Relaxed structures: R-3m NaYS2(0001) on Pnma YCuS2(001)

4 cells of NaYS2(0001) on 1 of YCuS2(001), with [11-20] along [010]; the film is strained by −0.7% and −2.3% in the plane and +1.2% along its normal. The learned potential PET-MAD placed the film on the substrate, for up to three pairs of terminations. DFT then relaxed up to 6 Å on each side of the interface, with the rest of the substrate held and the rest of the film rigid, and the same atoms of each slab alone.

The interface (12 Cu, 12 Na, 48 S and 24 Y atoms), relaxed in r2SCAN+rVV10:
96
Lattice="3.9301 0 0 0 13.3977 0 0 0 53.76" pbc="T T F"
Cu 2.939 6.168 6.781
S 2.943 3.986 7.078
S 0.977 7.311 7.171
Y 0.978 4.747 8.592
Y 2.943 8.264 8.854
Cu 0.983 0.521 9.92
S 0.977 9.412 10.214
S 2.945 6.092 10.311
S 2.948 12.848 10.294
S 0.981 2.71 10.363
Cu 0.977 7.266 11.105
Y 0.982 11.582 11.839
Y 2.946 1.8 11.927
Cu 2.948 6.092 12.651
S 0.983 0.514 13.424
S 0.983 7.213 13.449
S 2.948 10.664 13.37
S 2.948 3.965 13.502
Cu 2.948 12.78 14.228
Y 0.983 4.905 15.022
Y 2.948 8.492 14.966
Cu 0.983 0.618 15.76
S 2.948 6.185 16.538
S 0.983 9.433 16.485
S 0.983 2.734 16.617
S 2.948 12.884 16.564
Cu 0.983 7.317 17.342
Y 2.948 1.793 18.137
Y 0.983 11.604 18.08
Cu 2.948 6.081 18.874
S 2.948 10.664 19.6
S 0.983 0.514 19.653
S 2.948 3.965 19.732
S 0.983 7.213 19.678
Cu 2.944 12.794 20.427
Y 2.951 8.502 21.196
Y 0.982 4.883 21.264
Cu 0.964 0.585 21.973
S 2.947 6.159 22.828
S 0.988 9.42 22.752
S 2.948 12.771 22.757
S 0.941 2.707 22.898
Cu 0.982 7.217 23.177
Y 2.903 1.516 24.26
Y 1.024 11.539 24.462
S 0.932 0.596 25.863
S 3.008 10.687 25.974
Cu 0.131 12.32 27.233
Na 0.957 9.298 27.604
Na 0.899 2.624 27.831
S 2.877 8.271 29.226
S 0.878 11.646 29.228
S 2.859 1.534 29.281
S 0.898 4.885 29.26
Y 0.903 7.128 30.726
Y 0.89 0.465 30.827
Y 2.862 3.832 30.798
Y 2.849 10.492 30.768
S 2.865 6.074 32.316
S 0.883 9.403 32.285
S 2.852 12.729 32.329
S 0.896 2.693 32.35
Na 2.857 1.589 34.104
Na 0.892 4.939 34.104
Na 2.857 8.288 34.104
Na 0.892 11.638 34.104
S 0.892 0.465 35.881
S 2.857 3.815 35.881
S 0.892 7.164 35.881
S 2.857 10.513 35.881
Y 0.893 2.706 37.421
Y 2.858 6.056 37.421
Y 0.893 9.405 37.421
Y 2.858 12.754 37.421
S 2.857 1.596 38.961
S 0.892 4.945 38.961
S 2.857 8.295 38.961
S 0.892 11.644 38.961
Na 0.892 0.473 40.737
Na 2.857 3.822 40.737
Na 0.892 7.172 40.737
Na 2.857 10.521 40.737
S 0.891 2.728 42.524
S 2.856 6.038 42.52
S 0.891 9.427 42.524
S 2.856 12.736 42.52
Y 2.855 1.58 44.039
Y 2.855 8.279 44.039
Y 0.89 4.968 44.077
Y 0.89 11.667 44.077
S 0.892 0.49 45.573
S 2.856 3.843 45.624
S 0.892 7.189 45.573
S 2.856 10.542 45.624
Na 0.892 2.708 46.992
Na 0.892 9.407 46.992

The strained slab of R-3m NaYS2(0001) alone (12 Na, 24 S and 12 Y atoms), relaxed in r2SCAN+rVV10:
48
Lattice="3.9301 0 0 0 13.3977 0 0 0 33.6" pbc="T T F"
Na 0.893 2.702 7.232
Na 0.894 9.403 7.231
S 2.86 1.577 8.602
S 0.893 4.919 8.65
S 2.859 8.276 8.601
S 0.894 11.618 8.65
Y 0.895 0.441 10.142
Y 0.894 7.139 10.141
Y 2.859 3.831 10.188
Y 2.857 10.53 10.188
S 0.893 2.686 11.698
S 2.859 6.075 11.702
S 0.893 9.384 11.698
S 2.859 12.774 11.703
Na 2.857 1.593 13.482
Na 0.892 4.942 13.482
Na 2.857 8.291 13.482
Na 0.892 11.641 13.482
S 0.893 0.469 15.258
S 2.858 3.818 15.258
S 0.893 7.167 15.258
S 2.858 10.517 15.258
Y 0.894 2.709 16.798
Y 2.859 6.059 16.798
Y 0.894 9.408 16.798
Y 2.859 12.758 16.798
S 2.858 1.599 18.338
S 0.893 4.949 18.338
S 2.858 8.298 18.338
S 0.893 11.647 18.338
Na 0.892 0.476 20.114
Na 2.857 3.826 20.114
Na 0.892 7.175 20.114
Na 2.857 10.524 20.114
S 0.891 2.732 21.902
S 2.856 6.041 21.897
S 0.891 9.431 21.902
S 2.856 12.74 21.897
Y 2.855 1.583 23.416
Y 2.855 8.282 23.416
Y 0.89 4.971 23.455
Y 0.89 11.67 23.455
S 0.893 0.493 24.95
S 2.857 3.846 25.002
S 0.893 7.192 24.95
S 2.857 10.545 25.002
Na 0.892 2.711 26.369
Na 0.892 9.41 26.369
